Relaxed structures: Fm-3m ThO2(110) on Pnma La2TiO5(001)

2 cells of ThO2(110) on 1 of La2TiO5(001), with [1-10] along [010]; the film is strained by −0.8% and −1.6% in the plane and +1.3% along its normal. The learned potential PET-MAD placed the film on the substrate, for up to three pairs of terminations. DFT then relaxed up to 6 Å on each side of the interface, with the rest of the substrate held and the rest of the film rigid, and the same atoms of each slab alone.

The interface (16 La, 80 O, 20 Th and 8 Ti atoms), relaxed in r2SCAN+rVV10:
124
Lattice="3.9194 0 0 0 10.9959 0 0 0 56" pbc="T T F"
O 2.942 2.511 7.369
La 0.976 3.834 7.594
O 2.947 8.785 7.937
O 2.945 5.235 8.233
Ti 0.974 8.959 8.364
O 0.979 10.551 9.072
La 2.939 1.129 9.274
O 0.978 2.503 9.5
O 0.983 7.912 9.799
La 2.944 6.413 10.101
O 0.984 5.174 10.887
O 2.937 2.94 11.187
Ti 0.994 3.421 11.171
O 2.939 10.926 11.438
La 0.98 9.537 11.861
O 2.94 8.006 12.176
O 0.98 3.003 12.959
La 2.939 1.494 13.265
O 0.98 0.092 13.732
Ti 2.939 7.625 14.024
O 0.98 8.112 13.985
O 2.939 5.906 14.503
La 0.98 4.445 15.01
O 2.939 3.089 15.173
O 2.939 8.587 15.654
La 0.98 9.943 15.816
O 2.939 0.408 16.324
Ti 2.939 2.127 16.803
O 0.98 2.614 16.841
O 0.98 5.59 17.094
La 2.939 6.992 17.562
O 0.98 8.501 17.867
O 2.939 2.495 18.648
La 0.98 4.004 18.954
O 2.939 5.406 19.421
O 2.939 8.382 19.674
Ti 0.98 8.868 19.713
O 0.98 10.588 20.192
La 2.939 1.053 20.699
O 0.98 2.409 20.862
O 0.98 7.906 21.343
La 2.939 6.551 21.505
O 0.98 5.09 22.013
O 2.939 2.884 22.53
Ti 0.98 3.371 22.492
O 2.939 10.904 22.783
La 0.98 9.502 23.251
O 2.939 7.993 23.556
O 0.98 3.057 24.359
La 2.939 1.53 24.646
O 0.98 0.156 25.052
O 0.981 8.052 25.318
Ti 2.939 7.59 25.391
O 2.939 5.907 26.063
La 0.979 4.379 26.538
O 2.939 3.015 26.745
O 2.94 8.668 26.89
La 0.98 9.97 27.103
O 2.94 0.422 27.833
Ti 2.942 2.099 28.41
O 0.978 2.569 28.491
O 0.98 5.465 28.62
La 2.94 6.991 28.836
O 0.98 8.481 28.937
O 2.939 2.679 30.289
Th 0.98 4.081 30.593
O 2.939 5.382 30.756
O 2.94 8.135 30.917
O 2.939 10.848 30.903
Th 0.98 9.53 30.958
O 0.979 2.682 32.561
Th 2.94 1.281 32.687
O 0.98 5.384 32.735
Th 2.94 6.742 32.774
O 0.98 8.163 32.829
O 0.979 10.953 32.85
O 2.939 2.65 34.692
Th 0.98 4.022 34.718
O 2.939 5.38 34.757
O 2.94 8.136 34.78
Th 0.98 9.535 34.789
O 2.939 10.924 34.755
Th 2.939 1.278 36.742
O 0.981 2.662 36.744
O 0.979 5.394 36.741
Th 2.939 6.776 36.742
O 0.981 8.159 36.744
O 0.979 10.892 36.741
O 2.939 2.645 38.742
Th 0.98 4.027 38.743
O 2.94 5.411 38.745
O 2.939 8.143 38.742
Th 0.98 9.525 38.743
O 2.94 10.909 38.745
Th 2.939 1.278 40.745
O 0.981 2.662 40.746
O 0.979 5.394 40.743
Th 2.939 6.776 40.745
O 0.981 8.159 40.746
O 0.979 10.892 40.743
O 2.939 2.645 42.744
Th 0.98 4.027 42.746
O 2.94 5.411 42.747
O 2.939 8.143 42.744
Th 0.98 9.525 42.746
O 2.94 10.909 42.747
Th 2.941 1.277 44.723
O 0.979 2.656 44.739
O 0.979 5.393 44.738
Th 2.941 6.775 44.723
O 0.979 8.153 44.739
O 0.979 10.891 44.738
O 2.94 2.622 46.735
O 2.941 5.423 46.735
O 2.94 8.12 46.735
O 2.941 10.921 46.735
Th 0.981 4.023 46.848
Th 0.981 9.521 46.848
Th 2.945 1.272 48.558
Th 2.945 6.77 48.558
O 0.979 2.577 48.653
O 0.98 5.461 48.656
O 0.979 8.075 48.653
O 0.98 10.959 48.656

The strained slab of Fm-3m ThO2(110) alone (40 O and 20 Th atoms), relaxed in r2SCAN+rVV10:
60
Lattice="3.9194 0 0 0 10.9959 0 0 0 32" pbc="T T F"
O 2.939 2.733 7.072
O 2.939 5.351 7.072
O 2.939 8.231 7.072
O 2.939 10.848 7.072
Th 0.979 4.042 7.167
Th 0.979 9.54 7.167
Th 2.939 1.293 8.926
Th 2.939 6.791 8.926
O 0.979 2.687 9.006
O 0.979 5.397 9.005
O 0.979 8.185 9.006
O 0.979 10.895 9.005
O 2.939 2.663 11.005
Th 0.979 4.043 11.031
O 2.939 5.422 11.004
O 2.939 8.161 11.005
Th 0.979 9.541 11.031
O 2.939 10.92 11.004
Th 2.939 1.294 12.999
O 0.98 2.678 13
O 0.978 5.41 12.997
Th 2.939 6.793 12.999
O 0.98 8.176 13
O 0.978 10.908 12.997
O 2.938 2.661 14.998
Th 0.979 4.043 15
O 2.94 5.427 15.002
O 2.938 8.159 14.998
Th 0.979 9.541 15
O 2.94 10.925 15.002
Th 2.939 1.294 17.001
O 0.98 2.678 17.003
O 0.978 5.41 16.999
Th 2.939 6.793 17.001
O 0.98 8.176 17.003
O 0.978 10.908 16.999
O 2.938 2.661 19
Th 0.979 4.043 19.002
O 2.94 5.427 19.004
O 2.938 8.159 19
Th 0.979 9.541 19.002
O 2.94 10.925 19.004
Th 2.94 1.293 20.98
O 0.978 2.672 20.995
O 0.978 5.409 20.995
Th 2.94 6.791 20.98
O 0.978 8.17 20.995
O 0.978 10.907 20.995
O 2.939 2.639 22.991
O 2.941 5.44 22.992
O 2.939 8.136 22.991
O 2.941 10.938 22.992
Th 0.98 4.039 23.105
Th 0.98 9.537 23.105
Th 2.944 1.288 24.815
Th 2.944 6.786 24.815
O 0.979 2.593 24.909
O 0.979 5.477 24.913
O 0.979 8.091 24.909
O 0.979 10.975 24.913

The interface (16 La, 80 O, 20 Th and 8 Ti atoms), relaxed in r2SCAN+rVV10:
124
Lattice="3.9194 0 0 0 10.9959 0 0 0 57.6" pbc="T T F"
La 2.939 7.465 6.819
O 0.976 6.422 7.16
O 0.981 9.132 7.322
O 2.94 8.225 9.049
Ti 0.977 8.872 9.086
O 0.979 10.458 9.914
La 2.939 1.049 10.127
O 0.979 2.314 10.236
O 0.981 7.804 10.766
La 2.941 6.545 10.942
O 0.983 5.094 11.499
Ti 0.985 3.352 11.801
O 2.938 2.851 11.869
O 2.939 10.923 12.127
La 0.98 9.512 12.524
O 2.939 7.957 12.865
O 0.98 3.003 13.66
La 2.939 1.494 13.966
O 0.98 0.092 14.433
Ti 2.939 7.625 14.725
O 0.98 8.112 14.687
O 2.939 5.906 15.204
La 0.98 4.445 15.711
O 2.939 3.089 15.874
O 2.939 8.587 16.355
La 0.98 9.943 16.517
O 2.939 0.408 17.025
Ti 2.939 2.127 17.504
O 0.98 2.614 17.542
O 0.98 5.59 17.795
La 2.939 6.992 18.263
O 0.98 8.501 18.568
O 2.939 2.495 19.349
La 0.98 4.004 19.655
O 2.939 5.406 20.122
O 2.939 8.382 20.375
Ti 0.98 8.868 20.414
O 0.98 10.588 20.893
La 2.939 1.053 21.4
O 0.98 2.409 21.563
O 0.98 7.906 22.044
La 2.939 6.551 22.206
O 0.98 5.09 22.714
O 2.939 2.884 23.231
Ti 0.98 3.371 23.193
O 2.939 10.904 23.484
La 0.98 9.502 23.952
O 2.939 7.993 24.257
O 0.979 3.014 25.044
La 2.939 1.477 25.384
O 0.981 0.08 25.806
Ti 2.939 7.647 26.123
O 0.98 8.126 26.062
O 2.938 5.899 26.462
La 0.976 4.45 26.928
O 2.935 3.186 27.145
O 2.941 8.689 27.691
La 0.981 9.943 27.812
O 2.945 0.537 28.153
Ti 2.95 2.192 28.826
O 0.974 2.811 28.792
O 2.935 2.213 30.645
O 2.937 5.298 30.926
La 0.978 3.983 31.072
O 0.976 2.53 32.898
Th 2.938 6.617 32.932
O 0.975 7.925 32.883
O 0.976 10.847 32.884
Th 2.937 1.1 32.956
O 0.977 5.261 33.026
Th 0.976 9.342 34.775
O 2.936 10.734 34.849
O 2.936 2.449 34.861
Th 0.977 3.869 34.916
O 2.937 5.243 34.903
O 2.936 7.984 34.875
Th 2.936 1.079 36.884
O 0.976 2.475 36.88
O 0.977 5.224 36.892
Th 2.936 6.623 36.885
O 0.976 7.986 36.866
O 0.976 10.716 36.864
O 2.935 2.467 38.869
Th 0.976 3.85 38.871
O 2.937 5.233 38.872
O 2.935 7.965 38.869
Th 0.976 9.348 38.871
O 2.937 10.731 38.872
Th 2.936 1.101 40.872
O 0.977 2.484 40.873
O 0.975 5.216 40.87
Th 2.936 6.599 40.872
O 0.977 7.982 40.873
O 0.975 10.714 40.87
O 2.935 2.467 42.871
Th 0.976 3.85 42.873
O 2.937 5.233 42.875
O 2.935 7.965 42.871
Th 0.976 9.348 42.873
O 2.937 10.731 42.875
Th 2.936 1.101 44.874
O 0.977 2.484 44.876
O 0.975 5.216 44.873
Th 2.936 6.599 44.874
O 0.977 7.982 44.876
O 0.975 10.714 44.873
O 2.935 2.466 46.867
Th 0.978 3.849 46.852
O 2.935 5.227 46.867
O 2.935 7.964 46.867
Th 0.978 9.347 46.852
O 2.935 10.725 46.867
O 0.978 2.497 48.864
O 0.976 5.194 48.863
O 0.978 7.995 48.864
O 0.976 10.692 48.863
Th 2.937 1.096 48.977
Th 2.937 6.595 48.977
Th 0.981 3.844 50.687
Th 0.981 9.342 50.687
O 2.936 2.534 50.785
O 2.935 5.149 50.781
O 2.936 8.032 50.785
O 2.935 10.647 50.781

The interface (16 La, 80 O, 20 Th and 8 Ti atoms), relaxed in r2SCAN+rVV10:
124
Lattice="3.9194 0 0 0 10.9959 0 0 0 57.6" pbc="T T F"
La 2.944 6.976 7.048
O 0.983 8.088 7.135
O 2.899 5.631 8.62
O 2.946 8.518 8.828
Ti 0.978 8.883 8.954
O 0.982 10.592 9.388
La 2.939 1.161 9.977
O 0.978 2.38 10.154
O 0.983 7.931 10.527
La 2.94 6.422 10.744
O 0.98 5.184 11.524
Ti 0.984 3.417 11.719
O 2.939 2.945 11.767
O 2.939 10.953 11.947
La 0.98 9.495 12.455
O 2.94 8.036 12.777
O 0.98 3.003 13.543
La 2.939 1.494 13.849
O 0.98 0.092 14.316
Ti 2.939 7.625 14.608
O 0.98 8.112 14.569
O 2.939 5.906 15.087
La 0.98 4.445 15.594
O 2.939 3.089 15.757
O 2.939 8.587 16.238
La 0.98 9.943 16.4
O 2.939 0.408 16.908
Ti 2.939 2.127 17.387
O 0.98 2.614 17.425
O 0.98 5.59 17.678
La 2.939 6.992 18.146
O 0.98 8.501 18.451
O 2.939 2.495 19.232
La 0.98 4.004 19.538
O 2.939 5.406 20.005
O 2.939 8.382 20.258
Ti 0.98 8.868 20.297
O 0.98 10.588 20.776
La 2.939 1.053 21.283
O 0.98 2.409 21.445
O 0.98 7.906 21.927
La 2.939 6.551 22.089
O 0.98 5.09 22.597
O 2.939 2.884 23.114
Ti 0.98 3.371 23.076
O 2.939 10.904 23.367
La 0.98 9.502 23.835
O 2.939 7.993 24.14
O 0.98 3.048 24.94
La 2.94 1.5 25.24
O 0.98 0.084 25.668
O 0.98 8.109 25.942
Ti 2.937 7.62 25.997
O 2.939 5.865 26.296
La 0.98 4.466 26.913
O 2.94 3.145 27.029
O 2.94 8.654 27.584
La 0.98 9.937 27.647
O 2.94 0.501 28.009
O 0.981 2.584 28.643
Ti 2.94 2.156 28.659
O 2.941 4.788 29.69
O 2.941 2.126 30.56
La 0.981 3.967 30.652
O 0.982 5.484 32.586
O 0.983 0.007 32.712
Th 2.942 1.285 32.704
O 0.982 2.709 32.721
Th 2.942 6.872 32.741
O 0.983 8.118 32.677
Th 0.983 4.063 34.617
O 2.942 5.489 34.585
O 2.942 8.175 34.615
Th 0.983 9.593 34.578
O 2.942 2.699 34.653
O 2.943 10.93 34.679
Th 2.942 1.325 36.646
O 0.983 2.722 36.633
O 0.983 5.455 36.622
Th 2.942 6.839 36.647
O 0.983 8.206 36.63
O 0.983 10.951 36.644
O 2.942 2.7 38.624
Th 0.983 4.083 38.626
O 2.943 5.466 38.628
O 2.942 8.198 38.624
Th 0.983 9.581 38.626
O 2.943 10.964 38.628
Th 2.943 1.334 40.627
O 0.984 2.717 40.629
O 0.982 5.449 40.626
Th 2.943 6.832 40.627
O 0.984 8.215 40.629
O 0.982 10.947 40.626
O 2.942 2.7 42.627
Th 0.983 4.083 42.628
O 2.943 5.466 42.63
O 2.942 8.198 42.627
Th 0.983 9.581 42.628
O 2.943 10.964 42.63
Th 2.943 1.334 44.629
O 0.984 2.717 44.631
O 0.982 5.449 44.628
Th 2.943 6.832 44.629
O 0.984 8.215 44.631
O 0.982 10.947 44.628
O 2.942 2.699 46.622
Th 0.984 4.081 46.607
O 2.942 5.46 46.623
O 2.942 8.197 46.622
Th 0.984 9.579 46.607
O 2.942 10.958 46.623
O 0.985 2.73 48.619
O 0.983 5.427 48.619
O 0.985 8.228 48.619
O 0.983 10.925 48.619
Th 2.944 1.329 48.732
Th 2.944 6.827 48.732
Th 0.988 4.076 50.442
Th 0.988 9.574 50.442
O 2.943 2.767 50.54
O 2.942 5.381 50.536
O 2.943 8.265 50.54
O 2.942 10.879 50.536
